Relaxed crystal structures

VMnSi4 (P4/mmm), relaxed in r2SCAN:
{"group": "P4/mmm", "cell": {"a": 3.095, "c": 7.519}, "sites": [["V", "1a", 0, 0, 0], ["Mn", "1d", 0.5, 0.5, 0.5], ["Si", "2h", 0.5, 0.5, 0.1666], ["Si", "2g", 0, 0, 0.3391]]}

VMnSi4 (P4/mmm), no spin, relaxed in r2SCAN:
{"group": "P4/mmm", "cell": {"a": 3.087, "c": 7.485}, "sites": [["V", "1a", 0, 0, 0], ["Mn", "1d", 0.5, 0.5, 0.5], ["Si", "2h", 0.5, 0.5, 0.1646], ["Si", "2g", 0, 0, 0.3352]]}

VCo4Be5 (P4/mmm), relaxed in r2SCAN:
{"group": "P4/mmm", "cell": {"a": 2.588, "c": 13.371}, "sites": [["V", "1a", 0, 0, 0], ["Be", "2h", 0.5, 0.5, 0.1252], ["Co", "2g", 0, 0, 0.2115], ["Be", "2h", 0.5, 0.5, 0.3062], ["Co", "2g", 0, 0, 0.4047], ["Be", "1d", 0.5, 0.5, 0.5]]}

TiVAl5Si (P4/mmm), relaxed in r2SCAN:
{"group": "P4/mmm", "cell": {"a": 3.741, "c": 8.377}, "sites": [["V", "1a", 0, 0, 0], ["Si", "1c", 0.5, 0.5, 0], ["Ti", "1d", 0.5, 0.5, 0.5], ["Al", "1b", 0, 0, 0.5], ["Al", "4i", 0, 0.5, 0.2455]]}

TiVAl6 (P4/mmm), relaxed in r2SCAN:
{"group": "P4/mmm", "cell": {"a": 3.781, "c": 8.417}, "sites": [["V", "1a", 0, 0, 0], ["Al", "1c", 0.5, 0.5, 0], ["Ti", "1d", 0.5, 0.5, 0.5], ["Al", "1b", 0, 0, 0.5], ["Al", "4i", 0, 0.5, 0.245]]}
